Relaxed crystal structures

Sc5Sb4S (C2/m), relaxed in r2SCAN:
{"group": "C2/m", "cell": {"a": 13.52, "b": 4.061, "c": 9.989, "beta": 119.67}, "sites": [["S", "2a", 0, 0, 0], ["Sb", "4i", 0.1978, 0, 0.8066], ["Sb", "4i", 0.3955, 0, 0.5972], ["Sc", "2c", 0, 0, 0.5], ["Sc", "4i", 0.1926, 0, 0.2828], ["Sc", "4i", 0.4096, 0, 0.0955]]}

Sc10Ga3Sb3 (P-62m), relaxed in r2SCAN:
{"group": "P-62m", "cell": {"a": 8.205, "c": 6.008}, "sites": [["Sc", "3f", 0.2393, 0, 0], ["Sc", "3g", 0.7636, 0, 0.5], ["Sc", "4h", "1/3", "2/3", 0.238], ["Ga", "3f", 0.6086, 0, 0], ["Sb", "3g", 0.3977, 0, 0.5]]}

Sc10Ga3Sb3 (P-62m), relaxed in PBEsol:
{"group": "P-62m", "cell": {"a": 8.14, "c": 5.916}, "sites": [["Sc", "3f", 0.2383, 0, 0], ["Sc", "3g", 0.764, 0, 0.5], ["Sc", "4h", "1/3", "2/3", 0.2392], ["Ga", "3f", 0.6073, 0, 0], ["Sb", "3g", 0.3984, 0, 0.5]]}

Sc5Zn2Sb (I4/mcm), relaxed in r2SCAN:
{"group": "I4/mcm", "cell": {"a": 7.499, "c": 12.048}, "sites": [["Sc", "4c", 0, 0, 0], ["Sc", "16l", 0.1556, 0.6556, 0.1449], ["Zn", "8h", 0.3644, 0.8644, 0], ["Sb", "4a", 0, 0, 0.25]]}

Sc4CSb2 (I4/mmm), relaxed in r2SCAN:
{"group": "I4/mmm", "cell": {"a": 4.441, "c": 14.855}, "sites": [["Sc", "4c", 0, 0.5, 0], ["Sc", "4e", 0, 0, 0.1542], ["C", "2a", 0, 0, 0], ["Sb", "4e", 0, 0, 0.3555]]}

Sc5BiSb4 (C2/m), relaxed in r2SCAN:
{"group": "C2/m", "cell": {"a": 13.848, "b": 4.177, "c": 10.239, "beta": 119.52}, "sites": [["Bi", "2a", 0, 0, 0], ["Sb", "4i", 0.2009, 0, 0.7987], ["Sb", "4i", 0.4011, 0, 0.601], ["Sc", "2c", 0, 0, 0.5], ["Sc", "4i", 0.202, 0, 0.3044], ["Sc", "4i", 0.3973, 0, 0.1021]]}

Sc5Zn2Sb (Cmcm), relaxed in r2SCAN:
{"group": "Cmcm", "cell": {"a": 14.122, "b": 8.222, "c": 5.953}, "sites": [["Sc", "4c", 0, 0.2373, 0.25], ["Sc", "8g", 0.1238, 0.8925, 0.25], ["Sc", "8e", 0.3252, 0, 0], ["Sb", "4c", 0, 0.6125, 0.25], ["Zn", "8g", 0.2005, 0.2069, 0.25]]}

Sc5SbSe4 (R-3m), relaxed in r2SCAN:
{"group": "R-3m", "cell": {"a": 3.922, "c": 48.001}, "sites": [["Sb", "3a", 0, 0, 0], ["Sc", "6c", 0, 0, 0.1021], ["Se", "6c", 0, 0, 0.1989], ["Sc", "6c", 0, 0, 0.2964], ["Se", "6c", 0, 0, 0.403], ["Sc", "3b", 0, 0, 0.5]]}
